Relaxed point defects in Mg3CdTe4 (P-4m2)

Each is one defect in a periodic cell, named by the atoms that it adds and removes. Nearby atoms may have rearranged, and its site needn't be the most stable one. Unless it was free, the lattice is the bulk crystal's, which may come from another functional.

Al in place of one Mg atom (AlCd12Mg35Te48, atomic moments summing to 0.5 μB), relaxed in r2SCAN+rVV10:
96
Lattice="-9.1421 0 12.8945 -4.571 9.1421 -12.8945 -4.571 -9.1421 -12.8945" pbc="T T T"
Te -11.429 -0.004 -21.011
Cd -9.156 -0.012 -19.337
Te -9.142 -2.299 -17.688
Te -9.139 2.281 -17.694
Mg -11.427 -2.295 -16.106
Mg -6.858 -2.29 -16.102
Mg -11.427 2.281 -16.104
Mg -6.859 2.28 -16.1
Te -6.86 -4.576 -14.505
Te -16 -0.005 -14.506
Te -11.421 -0.009 -14.511
Te -6.857 -0.006 -14.5
Te -6.858 4.565 -14.501
Mg -9.143 -4.577 -12.902
Mg -4.576 -4.571 -12.909
Mg -13.706 -0.02 -12.919
Mg -9.144 -0.006 -12.901
Mg -9.144 4.565 -12.902
Mg -4.573 4.562 -12.902
Mg -4.577 9.127 -12.913
Te -4.589 -6.866 -11.306
Te -13.716 -2.293 -11.298
Te -9.146 -2.292 -11.298
Te -4.574 -2.293 -11.297
Te -13.69 2.273 -11.318
Te -9.136 2.279 -11.302
Te -4.574 2.278 -11.297
Te -4.574 6.85 -11.299
Mg -6.876 -6.861 -9.701
Mg -16.002 -2.294 -9.701
Mg -11.429 -2.292 -9.699
Mg -6.861 -2.287 -9.699
Al -15.993 2.288 -9.72
Mg -11.413 2.28 -9.702
Mg -6.859 2.282 -9.698
Mg -6.862 6.849 -9.7
Te -11.429 -4.576 -8.111
Te -6.86 -4.575 -8.117
Te -16.002 0.017 -8.109
Te -11.43 -0.005 -8.115
Te -6.86 -0.004 -8.11
Te -11.433 4.565 -8.115
Te -6.86 4.566 -8.11
Cd -13.715 -4.576 -6.454
Cd -9.144 -4.577 -6.452
Cd -9.145 -0.005 -6.451
Cd -4.575 -0.005 -6.45
Cd -9.146 4.564 -6.453
Cd -4.574 4.565 -6.452
Cd -9.143 9.137 -6.452
Cd -4.592 -4.564 -6.436
Cd -13.706 -0.012 -6.444
Cd -13.706 4.576 -6.442
Te -13.717 -6.861 -4.8
Te -9.141 -6.862 -4.797
Te -13.715 -2.298 -4.792
Te -9.143 -2.291 -4.797
Te -4.573 -2.279 -4.787
Te -13.721 2.281 -4.801
Te -9.142 2.28 -4.796
Te -4.571 2.28 -4.798
Te -13.716 6.862 -4.789
Te -9.142 6.85 -4.799
Mg -11.43 -6.861 -3.215
Mg -11.428 -2.291 -3.21
Mg -6.859 -2.284 -3.207
Mg -2.288 -2.29 -3.206
Mg -11.43 2.279 -3.213
Mg -6.855 2.281 -3.21
Mg -2.287 2.281 -3.21
Mg -11.427 6.85 -3.211
Te -11.43 -4.579 -1.609
Te -6.853 -4.573 -1.615
Te -11.429 -0.005 -1.608
Te -6.859 -0.001 -1.606
Te -2.291 -0.005 -1.611
Te -11.43 4.563 -1.609
Te -6.858 4.564 -1.607
Mg -9.137 -4.571 -0.019
Mg -13.714 -0.005 -0.007
Mg -9.143 -0.006 -0.006
Mg -4.573 -0.005 -0.008
Mg -9.143 4.561 -0.009
Te -9.147 -2.295 1.599
Te -4.576 -2.292 1.596
Te -9.144 2.278 1.598
Te -4.583 2.279 1.592
Mg -11.432 -2.287 3.198
Mg -6.859 -2.288 3.196
Mg -11.43 2.281 3.192
Mg -6.86 2.281 3.196
Te -11.437 -4.591 4.798
Te -11.432 -0.001 4.784
Te -6.857 -0.004 4.784
Te -11.43 4.564 4.782
Cd -9.144 -0.004 6.441

Al in place of one Mg atom (AlCd6Mg17Te24, atomic moments summing to 0.5 μB), relaxed in HSE06:
48
Lattice="-9.1421 4.571 0 -9.1421 -9.1421 0 4.571 0 12.8945" pbc="T T T"
Te -9.123 -6.879 1.593
Te -13.728 -2.312 1.58
Te -9.151 -2.302 1.595
Te -4.578 -2.306 1.592
Te -9.146 2.272 1.589
Te -4.57 2.267 1.586
Mg -11.428 -6.871 3.184
Al -6.85 -6.87 3.2
Mg -11.435 -2.3 3.189
Mg -6.864 -2.286 3.19
Mg -2.29 -2.296 3.181
Mg -6.858 2.25 3.181
Te -16.004 -4.599 4.751
Te -11.429 -4.587 4.772
Te -6.866 -4.575 4.763
Te -11.435 -0.011 4.769
Te -6.857 -0.015 4.783
Te -2.277 -0.013 4.771
Cd -13.719 -4.591 6.432
Cd -9.148 -4.565 6.448
Cd -4.575 -4.568 6.437
Cd -9.147 -0.006 6.431
Cd -4.567 -0.013 6.43
Cd 0.004 -0.018 6.444
Te -9.136 -6.866 8.105
Te -4.568 -6.869 8.094
Te -9.143 -2.282 8.116
Te -4.565 -2.29 8.113
Te -0.003 -2.302 8.115
Te -4.565 2.27 8.104
Mg -6.848 -6.876 9.687
Mg -11.431 -2.292 9.69
Mg -6.853 -2.293 9.693
Mg -2.285 -2.296 9.701
Mg -6.852 2.272 9.687
Mg -2.282 2.266 9.689
Te -11.422 -4.585 11.28
Te -6.844 -4.588 11.279
Te -2.288 -4.584 11.297
Te -6.852 -0.009 11.29
Te -2.286 -0.011 11.298
Te 2.286 -0.017 11.287
Mg -9.132 -4.603 12.867
Mg -4.57 -4.581 12.889
Mg -9.14 -0.01 12.878
Mg -4.573 -0.016 12.892
Mg 0.002 -0.021 12.887
Mg -4.565 4.546 12.873

Al in place of one Mg atom (AlCd6Mg17Te24, charge -1), relaxed in HSE06:
48
Lattice="-9.1421 4.571 0 -9.1421 -9.1421 0 4.571 0 12.8945" pbc="T T T"
Mg -9.169 -4.548 0.016
Mg -4.599 -4.54 0.026
Mg -9.157 -0.017 0.014
Mg -4.531 0.002 0.009
Mg -18.174 -4.552 0.075
Mg -13.834 -4.536 0.075
Te -9.163 -2.277 1.629
Te -4.605 -2.262 1.622
Te -9.181 2.248 1.608
Te -4.506 2.27 1.61
Te -9.1 -6.798 1.653
Te -13.753 -2.209 1.666
Al -15.992 -3.813 2.14
Mg -6.843 2.364 3.139
Mg -11.389 -6.849 3.23
Mg -11.452 -2.276 3.228
Mg -2.311 -2.306 3.201
Mg -6.882 -2.35 3.282
Te -6.858 -4.726 4.63
Te -6.855 0.035 4.741
Te -11.404 -4.559 4.822
Te -15.968 -4.549 4.831
Te -11.446 0.012 4.826
Te -2.277 -0.009 4.799
Cd -8.998 -4.523 6.374
Cd -4.717 -4.508 6.369
Cd -9.116 0.034 6.435
Cd -4.599 0.012 6.437
Cd -13.679 -4.52 6.498
Cd 0.012 0.034 6.469
Te -9.114 -6.809 8.124
Te -4.601 -6.778 8.127
Te -9.12 -2.256 8.107
Te -4.583 -2.263 8.135
Te 0.015 -2.262 8.148
Te -4.565 2.291 8.13
Mg -11.431 -2.225 9.649
Mg -6.866 -2.29 9.731
Mg -2.289 -2.255 9.709
Mg -6.839 2.312 9.737
Mg -2.263 2.3 9.686
Mg -6.857 -6.842 9.754
Te -11.439 -4.52 11.2
Te -2.304 -4.542 11.305
Te -6.877 0.007 11.315
Te -2.275 0.027 11.321
Te 2.348 0.006 11.345
Te -6.916 -4.558 11.355

Sb in place of one Mg atom (Cd6Mg17SbTe24, charge -1), relaxed in r2SCAN+rVV10:
48
Lattice="-9.1421 4.571 0 -9.1421 -9.1421 0 4.571 0 12.8945" pbc="T T T"
Mg -13.647 -4.587 0.045
Mg -13.704 0.006 0.003
Sb -17.462 -4.734 0.731
Te -9.179 -2.354 1.616
Te -13.693 -2.27 1.601
Te -4.643 -2.276 1.576
Te -4.481 2.232 1.552
Te -9.09 -6.588 1.769
Te -9.259 1.75 1.82
Mg -6.871 2.679 2.897
Mg -11.433 -6.864 3.232
Mg -11.444 -2.278 3.223
Mg -2.421 -2.339 3.23
Mg -6.891 -2.181 3.219
Mg -6.795 -6.838 3.255
Te -6.795 0.199 4.653
Te -11.468 -4.568 4.811
Te -6.813 -4.49 4.802
Te -2.263 -0.029 4.779
Te -15.959 -4.51 4.884
Te -11.476 -0.031 4.854
Cd -9.044 0.034 6.317
Cd -9.132 -4.572 6.399
Cd -4.615 0.003 6.388
Cd -4.597 -4.59 6.525
Cd -0.002 -0.001 6.472
Cd -13.69 -4.568 6.554
Te -9.163 -2.251 8.021
Te -9.171 -6.836 8.097
Te -4.585 -2.254 8.111
Te -0.009 -2.313 8.078
Te -4.598 2.247 8.134
Te -4.629 -6.852 8.197
Mg -6.909 -2.303 9.638
Mg -11.426 -2.24 9.649
Mg -2.282 -2.277 9.662
Mg -2.31 2.236 9.678
Mg -6.903 2.381 9.716
Mg -6.945 -6.952 9.774
Te -11.198 -4.565 11.17
Te -6.922 -0.011 11.21
Te -6.841 -4.564 11.25
Te -2.263 -4.558 11.275
Te -2.309 -0.025 11.3
Te 2.352 -0.019 11.331
Mg -4.571 -4.549 12.818
Mg -4.653 -0.17 12.785
Mg 0.069 -0.03 12.789

Sb in place of one Mg atom (Cd6Mg17SbTe24, charge -3), relaxed in r2SCAN+rVV10:
48
Lattice="-9.1421 4.571 0 -9.1421 -9.1421 0 4.571 0 12.8945" pbc="T T T"
Mg -9.105 -4.712 0.071
Mg -13.712 -0.158 0.097
Te -9.177 -2.285 1.519
Te -4.532 -2.27 1.513
Te -9.21 2.276 1.494
Te -4.521 2.3 1.498
Te -9.091 -6.94 1.659
Te -13.773 -2.394 1.66
Mg -6.859 -1.307 2.777
Mg -6.864 3.003 2.901
Mg -11.388 -6.912 3.164
Mg -11.477 -2.404 3.171
Mg -2.287 -2.4 3.226
Te -6.844 0.908 4.634
Sb -6.851 -5.395 4.706
Te -11.399 -4.68 4.838
Te -16.018 -4.118 4.781
Te -11.415 -0.14 4.803
Te -2.306 -0.104 4.777
Te -6.846 -2.535 5.102
Cd -8.916 -0.548 6.108
Cd -4.784 -0.446 6.175
Cd -8.948 -4.96 6.445
Cd -4.739 -4.953 6.442
Cd -13.797 -4.783 6.382
Cd 0.074 -0.224 6.412
Te -0.003 -2.601 7.964
Te -4.6 2.003 8.011
Te -9.195 -2.572 8.196
Te -4.455 -2.532 8.159
Te -9.264 -7.156 8.257
Te -4.493 -7.161 8.257
Mg -6.896 2.165 9.547
Mg -6.875 -6.951 9.636
Mg -6.817 -2.401 9.61
Mg -2.174 -2.44 9.687
Mg -2.43 2.161 9.731
Mg -11.392 -2.467 9.83
Te -6.763 -4.667 11.245
Te -6.941 -0.085 11.22
Te 2.273 -0.124 11.181
Te -2.249 -4.69 11.346
Te -2.317 -0.146 11.327
Te -11.434 -4.749 11.407
Mg -4.681 -0.048 12.805
Mg 0.049 -0.003 12.81
Mg -4.68 -9.08 12.882
Mg -9.02 -4.516 12.854

Sb in place of one Mg atom (Cd6Mg17SbTe24, charge -2, atomic moments summing to 0.4 μB), loosely relaxed in r2SCAN+rVV10:
48
Lattice="-9.1421 4.571 0 -9.1421 -9.1421 0 4.571 0 12.8945" pbc="T T T"
Mg -13.685 0.019 0.004
Te -9.116 -2.544 1.554
Te -13.688 -2.264 1.595
Te -4.563 -2.241 1.556
Sb 0.022 -0.542 1.636
Te -4.547 2.314 1.558
Te -9.131 -6.639 1.704
Te -9.119 1.07 1.892
Mg -2.136 -2.048 2.957
Mg -6.96 2.542 2.958
Mg -11.437 -6.79 3.216
Mg -6.837 -6.782 3.223
Mg -11.383 -2.169 3.182
Mg -6.841 -2.152 3.18
Te -11.461 -4.475 4.796
Te -6.793 -4.464 4.794
Te -11.485 0.144 4.762
Te -2.31 0.068 4.841
Te -6.734 0.154 4.766
Te -15.913 -4.489 4.854
Cd -9.105 0.051 6.287
Cd -9.125 -4.556 6.379
Cd 0.02 0.064 6.422
Cd -4.525 -4.576 6.485
Cd -4.571 0.046 6.525
Cd -13.675 -4.512 6.556
Te 0.09 -2.265 8.042
Te -9.178 -2.234 7.998
Te -9.147 -6.802 8.105
Te -4.564 -6.803 8.205
Te -4.551 -2.272 8.151
Te -4.531 2.331 8.189
Mg -6.922 -2.295 9.589
Mg -2.187 -2.293 9.603
Mg -6.894 -6.94 9.737
Mg -11.372 -2.384 9.728
Mg -6.841 2.436 9.748
Mg -2.249 2.425 9.772
Te -6.902 -4.55 11.215
Te -2.211 -4.57 11.217
Te -6.909 -0.01 11.171
Te -2.199 -0.014 11.179
Te -11.534 -4.53 11.398
Te 2.418 0.038 11.383
Mg -4.554 -0.412 12.568
Mg -4.56 -4.687 12.705
Mg -9.201 -4.55 12.829
Mg 0.087 0.033 12.81

Sb in place of one Mg atom (Cd6Mg17SbTe24, atomic moments summing to 0.4 μB), relaxed in r2SCAN+rVV10:
48
Lattice="-9.1421 4.571 0 -9.1421 -9.1421 0 4.571 0 12.8945" pbc="T T T"
Mg -4.614 -0.008 0.015
Sb -0.647 -0.007 0.526
Te -13.655 -2.28 1.577
Te -9.074 -2.289 1.634
Te -4.522 -2.294 1.597
Te -4.519 2.295 1.571
Te -9.065 -6.497 1.731
Te -9.076 1.925 1.748
Mg -11.404 -6.819 3.199
Mg -6.736 -6.804 3.232
Mg -11.386 -2.287 3.19
Mg -6.786 -2.293 3.22
Mg -2.264 -2.318 3.229
Mg -6.742 2.254 3.237
Te -2.227 0.008 4.75
Te -15.981 -4.558 4.752
Te -11.434 -4.548 4.8
Te -6.807 -4.549 4.841
Te -11.429 -0.027 4.809
Te -6.784 -0.023 4.822
Cd -13.715 -4.557 6.446
Cd -9.141 -4.565 6.435
Cd -9.12 -0.026 6.416
Cd 0.033 0.03 6.441
Cd -4.531 -4.583 6.5
Cd -4.489 -0.009 6.455
Te -4.527 -6.87 8.14
Te -9.142 -6.835 8.115
Te -9.143 -2.29 8.111
Te -4.523 -2.28 8.132
Te 0.053 -2.294 8.052
Te -4.494 2.29 8.097
Mg -6.834 -6.775 9.641
Mg -6.799 2.207 9.609
Mg -6.846 -2.289 9.656
Mg -2.208 -2.286 9.655
Mg -11.396 -2.366 9.753
Mg -2.256 2.365 9.759
Te 2.087 -0.011 11.103
Te -2.229 -4.566 11.243
Te -2.267 -0.007 11.245
Te -6.861 -4.546 11.291
Te -6.846 -0.016 11.271
Te -11.55 -4.571 11.413
Mg -9.195 -4.559 12.85
Mg -4.524 -4.442 12.788
Mg -4.539 -0.128 12.803
Mg -9.124 0.003 12.883

Sb in place of one Mg atom (Cd6Mg17SbTe24, charge +3), relaxed in HSE06:
48
Lattice="-9.1421 4.571 0 -9.1421 -9.1421 0 4.571 0 12.8945" pbc="T T T"
Te -9.095 -6.846 1.585
Te -13.747 -2.27 1.575
Te -9.194 -2.27 1.594
Te -4.577 -2.273 1.607
Te -9.138 2.27 1.608
Te -4.522 2.26 1.605
Mg -6.88 -2.19 3.09
Mg -6.84 2.192 3.099
Sb -6.846 -6.858 3.198
Mg -2.286 -2.278 3.171
Mg -11.494 -6.885 3.301
Mg -11.36 -2.254 3.298
Te -11.448 -4.569 4.769
Te -6.856 -4.617 4.795
Te -15.997 -4.525 4.804
Te -11.408 0.034 4.773
Te -6.855 -0.001 4.778
Te -2.291 -0.025 4.784
Cd -9.126 0.019 6.44
Cd -4.583 -0.007 6.437
Cd -9.288 -4.621 6.544
Cd -4.403 -4.598 6.541
Cd -13.588 -4.541 6.58
Cd -0.155 0.036 6.557
Te -9.093 -2.292 8.062
Te -4.61 -2.288 8.086
Te 0.051 -2.278 8.098
Te -4.623 2.272 8.099
Te -9.139 -6.855 8.181
Te -4.586 -6.845 8.172
Mg -11.376 -2.295 9.645
Mg -2.284 -2.246 9.621
Mg -6.859 -2.311 9.71
Mg -2.336 2.262 9.691
Mg -6.859 -6.854 9.769
Mg -6.861 2.294 9.753
Te -11.421 -4.565 11.248
Te -2.274 -4.56 11.197
Te -6.874 -0.038 11.314
Te -2.303 -0.011 11.275
Te -6.854 -4.568 11.371
Te 2.29 0.015 11.352
Mg -9.192 -4.716 12.822
Mg -4.495 -4.419 12.788
Mg -0.05 -4.398 12.779
Mg -4.525 4.42 12.807
Mg -4.569 0.013 12.864
Mg -0.035 -0.015 12.867

Sb in place of one Mg atom (Cd6Mg17SbTe24, charge +2, atomic moments summing to 0.6 μB), loosely relaxed in HSE06:
48
Lattice="-9.1421 4.571 0 -9.1421 -9.1421 0 4.571 0 12.8945" pbc="T T T"
Te -9.186 -6.846 1.538
Te -13.699 -2.277 1.546
Te -9.177 -2.275 1.593
Te -4.58 -2.28 1.598
Te -9.152 2.283 1.594
Te -4.563 2.271 1.593
Mg -6.873 -2.215 3.118
Mg -6.865 2.211 3.124
Sb -6.867 -6.862 3.195
Mg -2.293 -2.272 3.174
Mg -11.497 -6.869 3.253
Mg -11.385 -2.263 3.257
Te -15.998 -4.625 4.831
Te -11.444 -4.567 4.768
Te -6.861 -4.53 4.817
Te -11.428 0.025 4.765
Te -6.857 -0.004 4.78
Te -2.282 -0.007 4.776
Cd -9.142 0.012 6.43
Cd -4.572 -0.001 6.434
Cd -13.63 -4.554 6.537
Cd -9.239 -4.596 6.506
Cd -4.465 -4.583 6.506
Cd -0.097 0.018 6.519
Te -9.143 -6.854 8.147
Te -4.582 -6.847 8.146
Te -9.125 -2.282 8.081
Te -4.594 -2.282 8.096
Te 0.016 -2.29 8.104
Te -4.596 2.274 8.109
Mg -6.862 -6.855 9.735
Mg -11.399 -2.287 9.67
Mg -6.865 -2.292 9.694
Mg -2.291 -2.263 9.657
Mg -6.865 2.285 9.717
Mg -2.315 2.27 9.698
Te -2.284 -4.565 11.242
Te -11.433 -4.565 11.266
Te -6.865 -4.565 11.326
Te -6.868 -0.018 11.299
Te -2.303 -0.007 11.284
Te 2.272 0.003 11.311
Mg -9.179 -4.665 12.837
Mg -4.538 -4.464 12.813
Mg -0.03 -4.459 12.812
Mg -4.562 4.475 12.819
Mg -4.577 0.01 12.872
Mg -0.029 -0.012 12.871

Sb in place of one Mg atom (Cd6Mg17SbTe24, charge +1), relaxed in HSE06:
48
Lattice="-9.1421 4.571 0 -9.1421 -9.1421 0 4.571 0 12.8945" pbc="T T T"
Te -9.229 -6.873 1.518
Te -13.642 -2.31 1.523
Te -9.159 -2.283 1.6
Te -4.567 -2.296 1.605
Te -9.153 2.267 1.6
Te -4.563 2.258 1.597
Mg -6.862 -2.206 3.147
Mg -6.86 2.182 3.145
Mg -11.472 -6.875 3.24
Sb -6.864 -6.866 3.241
Mg -11.394 -2.286 3.241
Mg -2.288 -2.29 3.196
Te -11.43 -4.581 4.786
Te -11.436 0.002 4.783
Te -6.854 -0.01 4.822
Te -2.276 -0.016 4.79
Te -15.999 -4.761 4.864
Te -6.862 -4.403 4.866
Cd -13.663 -4.604 6.509
Cd -9.198 -4.565 6.508
Cd -4.516 -4.552 6.502
Cd -9.157 -0.006 6.452
Cd -4.556 -0.013 6.46
Cd -0.053 -0.033 6.51
Te -9.127 -6.869 8.122
Te -4.571 -6.862 8.111
Te -9.154 -2.275 8.135
Te -4.563 -2.277 8.149
Te -0.01 -2.317 8.146
Te -4.552 2.255 8.142
Mg -6.844 -6.868 9.704
Mg -11.435 -2.288 9.704
Mg -6.864 -2.286 9.701
Mg -2.286 -2.286 9.73
Mg -6.854 2.273 9.698
Mg -2.268 2.256 9.713
Te -11.425 -4.582 11.283
Te -6.855 -4.579 11.29
Te -2.291 -4.585 11.307
Te -6.854 -0.007 11.296
Te -2.28 -0.01 11.323
Te 2.282 -0.012 11.286
Mg -9.147 -4.657 12.845
Mg 0.001 -4.518 12.85
Mg -4.569 4.485 12.838
Mg -4.573 -4.515 12.858
Mg -4.578 -0.004 12.885
Mg 0.011 -0.025 12.888

Sb in place of one Mg atom (Cd6Mg17SbTe24, atomic moments summing to 0.5 μB), relaxed in HSE06:
48
Lattice="-9.1421 4.571 0 -9.1421 -9.1421 0 4.571 0 12.8945" pbc="T T T"
Mg -13.696 -4.503 0.047
Mg -13.696 -0.086 0.056
Te -9.353 -6.881 1.39
Te -9.156 -2.277 1.596
Te -4.538 -2.29 1.554
Te -9.151 2.265 1.578
Te -4.57 2.276 1.552
Te -13.829 -2.299 1.688
Mg -11.497 -2.288 3.136
Mg -6.829 -2.182 3.106
Mg -6.845 2.161 3.111
Mg -11.473 -6.876 3.199
Mg -2.288 -2.293 3.185
Sb -7.482 -6.87 3.648
Te -11.376 -4.572 4.748
Te -11.391 -0.013 4.754
Te -6.81 -0.012 4.818
Te -2.239 -0.017 4.778
Te -6.809 -4.271 4.904
Te -6.814 4.254 4.905
Cd -9.125 -0.022 6.437
Cd -13.601 -4.616 6.473
Cd -9.142 -4.521 6.477
Cd -4.464 -4.534 6.483
Cd 0.007 -0.078 6.497
Cd -4.509 -0.015 6.459
Te -9.099 -6.867 8.071
Te -4.557 -6.863 8.087
Te -4.513 2.251 8.149
Te -9.167 -2.261 8.16
Te -4.538 -2.27 8.168
Te -0.009 -2.348 8.16
Mg -6.837 -6.852 9.679
Mg -11.451 -2.282 9.724
Mg -6.861 -2.282 9.701
Mg -6.837 2.243 9.682
Mg -2.213 2.263 9.7
Mg -2.267 -2.302 9.757
Te 2.305 -0.021 11.233
Te -11.376 -4.588 11.28
Te -6.876 -4.572 11.276
Te -2.264 -4.587 11.331
Te -6.862 -0.014 11.308
Te -2.257 -0.003 11.315
Mg -4.58 -4.499 12.832
Mg -4.544 4.477 12.795
Mg -4.57 -0.014 12.868
Mg 0.053 -0.008 12.863

Sb in place of one Mg atom (Cd6Mg17SbTe24, charge -1), relaxed in HSE06:
48
Lattice="-9.1421 4.571 0 -9.1421 -9.1421 0 4.571 0 12.8945" pbc="T T T"
Mg -9.217 -0.011 0.004
Mg -4.568 -0.004 0.007
Mg -8.994 -4.581 0.096
Mg -4.751 -4.585 0.123
Te -9.471 -6.936 1.419
Te -13.37 -2.372 1.428
Te -9.12 -2.267 1.625
Te -4.525 -2.258 1.622
Te -9.143 2.244 1.632
Te -4.642 2.239 1.636
Sb -6.84 -5.999 2.519
Mg -6.823 -2.308 3.157
Mg -2.269 -2.287 3.233
Mg -11.522 -6.914 3.261
Mg -11.342 -2.342 3.288
Mg -6.893 2.344 3.313
Te -16 -4.454 4.688
Te -11.437 -4.634 4.848
Te -11.43 -0.024 4.816
Te -6.856 -0.01 4.78
Te -2.268 -0.039 4.858
Te -6.841 -4.355 4.975
Cd -13.851 -4.686 6.399
Cd 0.142 -0.082 6.409
Cd -9.182 -4.658 6.537
Cd -9.117 -0.063 6.456
Cd -4.596 -0.049 6.461
Cd -4.516 -4.624 6.557
Te -4.554 -6.96 8.123
Te -0.017 -2.338 8.116
Te -9.117 -6.947 8.167
Te -9.145 -2.325 8.16
Te -4.606 -2.296 8.179
Te -4.562 2.23 8.153
Mg -6.814 -6.858 9.73
Mg -11.433 -2.33 9.717
Mg -2.29 -2.265 9.692
Mg -6.877 2.222 9.691
Mg -2.274 2.247 9.721
Mg -6.887 -2.277 9.789
Te -2.291 -4.574 11.223
Te -11.406 -4.612 11.331
Te -6.756 -4.586 11.313
Te 2.26 -0.051 11.261
Te -2.314 -0.021 11.341
Te -6.957 0.018 11.357
Mg -9.061 -4.695 12.858
Mg -4.599 4.458 12.861

Sb in place of one Mg atom (Cd6Mg17SbTe24, charge -2, atomic moments summing to 0.5 μB), relaxed in HSE06:
48
Lattice="-9.1421 4.571 0 -9.1421 -9.1421 0 4.571 0 12.8945" pbc="T T T"
Mg -9.095 -0.049 0.02
Mg -13.587 -4.53 0.134
Mg -13.666 -0.109 0.115
Mg -4.452 0.054 0.087
Mg -8.94 -4.678 0.267
Te -9.994 -7.25 0.731
Te -4.557 -2.287 1.612
Te -9.108 2.186 1.649
Te -13.832 -2.308 1.716
Te -9.13 -2.241 1.665
Te -4.532 2.303 1.732
Sb -8.289 -6.076 2.757
Mg -11.154 -6.856 3.247
Mg -11.509 -2.329 3.15
Mg -2.282 -2.3 3.207
Mg -6.837 -2.274 3.256
Mg -6.82 2.413 3.293
Te -15.954 -4.371 4.681
Te -11.435 -0.039 4.785
Te -2.186 -0.031 4.806
Te -6.804 0.052 4.805
Te -11.412 -4.556 4.856
Te -6.76 -4.433 4.939
Cd -13.79 -4.597 6.409
Cd -9.132 -0.063 6.405
Cd -4.49 -0.019 6.436
Cd 0.185 -0.011 6.41
Cd -9.084 -4.542 6.474
Cd -4.499 -4.581 6.575
Te -9.029 -6.87 8.137
Te -0.044 -2.336 8.063
Te -4.5 2.253 8.137
Te -4.535 -6.902 8.207
Te -9.143 -2.262 8.193
Te -4.51 -2.248 8.209
Mg -6.883 2.119 9.561
Mg -2.172 2.226 9.677
Mg -6.793 -6.825 9.838
Mg -11.413 -2.315 9.8
Mg -6.841 -2.297 9.753
Mg -2.227 -2.299 9.789
Te 2.199 -0.187 11.107
Te -11.277 -4.668 11.299
Te -6.828 -0.007 11.336
Te -2.224 -4.587 11.367
Te -6.737 -4.511 11.385
Te -2.201 -0.002 11.363
Mg -4.554 4.14 12.598

Sb in place of one Mg atom (Cd6Mg17SbTe24, charge -3), relaxed in HSE06:
48
Lattice="-9.1421 4.571 0 -9.1421 -9.1421 0 4.571 0 12.8945" pbc="T T T"
Mg -9.112 -4.71 0.07
Mg -13.709 -0.156 0.093
Te -9.173 -2.276 1.509
Te -4.523 -2.264 1.501
Te -9.205 2.282 1.495
Te -4.536 2.304 1.498
Te -9.096 -6.943 1.651
Te -13.768 -2.391 1.654
Mg -6.855 -1.324 2.774
Mg -6.866 2.984 2.925
Mg -11.393 -6.913 3.153
Mg -11.472 -2.404 3.162
Mg -2.286 -2.398 3.218
Te -6.842 0.862 4.642
Sb -6.844 -5.376 4.729
Te -11.404 -4.682 4.83
Te -16.021 -4.103 4.778
Te -11.419 -0.142 4.792
Te -2.303 -0.104 4.765
Te -6.852 -2.53 5.117
Cd -8.933 -0.542 6.11
Cd -4.769 -0.449 6.173
Cd -13.799 -4.784 6.382
Cd 0.073 -0.226 6.413
Cd -8.962 -4.962 6.457
Cd -4.727 -4.957 6.452
Te -0.004 -2.593 7.977
Te -4.601 2.007 8.015
Te -4.472 -2.532 8.149
Te -9.18 -2.563 8.185
Te -9.262 -7.164 8.266
Te -4.49 -7.162 8.264
Mg -6.872 -6.957 9.642
Mg -6.818 -2.399 9.619
Mg -6.894 2.162 9.55
Mg -2.188 -2.438 9.684
Mg -2.431 2.157 9.734
Mg -11.381 -2.464 9.829
Te -6.763 -4.668 11.235
Te -6.936 -0.08 11.221
Te 2.27 -0.13 11.179
Te -2.252 -4.687 11.349
Te -2.314 -0.146 11.327
Te -11.432 -4.748 11.408
Mg -4.678 -0.039 12.803
Mg 0.05 0.004 12.807
Mg -4.681 -9.082 12.877
Mg -9.015 -4.516 12.852
